Relaxed point defects in CaO (Fm-3m)

Each is one defect in a periodic cell, named by the atoms that it adds and removes. Nearby atoms may have rearranged, and its site needn't be the most stable one. Unless it was free, the lattice is the bulk crystal's, which may come from another functional.

Fe in place of one Ca atom (Ca26FeO27, charge +4, atomic moments summing to 2.1 μB), loosely relaxed in HSE06:
54
Lattice="-7.1919 0 7.1919 0 7.1919 7.1919 -7.1919 7.1919 0" pbc="T T T"
O -7.188 7.193 1.948
Ca -4.791 2.397 2.408
O -2.382 2.385 2.368
O -4.806 4.807 2.37
Ca -2.396 4.795 2.404
O -4.804 2.386 4.817
Ca -2.392 2.4 4.778
O -7.186 4.802 4.805
Ca -4.791 4.798 4.78
O -2.38 4.81 4.812
O -9.578 7.195 4.807
Ca -7.194 7.185 4.849
O -4.81 7.194 4.801
Ca -2.403 7.196 4.792
O -7.188 9.571 4.802
Ca -7.186 11.978 4.792
O -7.19 1.953 7.185
O -9.582 4.797 7.188
O -4.799 4.799 7.187
Ca -2.386 4.801 7.188
Ca -7.19 4.858 7.187
O -12.429 7.191 7.184
Ca -9.524 7.189 7.19
O -7.188 7.194 7.188
Ca -4.852 7.189 7.183
O -1.952 7.19 7.189
Ca -7.193 9.531 7.185
Ca -11.994 9.58 7.192
O -9.583 9.581 7.185
O -4.801 9.582 7.192
O -7.189 12.43 7.188
Ca -7.19 7.192 9.528
Ca -7.189 2.403 9.583
O -7.191 4.807 9.571
Ca -11.978 7.192 9.582
O -9.574 7.192 9.573
O -4.805 7.192 9.565
Ca -2.399 7.193 9.588
O -11.997 9.576 9.567
Ca -9.585 9.588 9.591
O -7.189 9.577 9.567
Ca -11.987 11.987 9.593
O -9.575 11.999 9.564
Ca -7.191 11.983 9.585
Ca -4.792 7.194 11.976
Ca -11.982 9.591 11.976
O -9.573 9.581 12.001
Ca -7.188 9.588 11.979
O -11.993 12.001 12.002
Ca -9.583 11.991 11.973
O -7.191 7.189 12.422
Fe -7.191 7.192 14.38
Ca -9.583 9.579 14.376
Ca -11.992 11.992 14.378
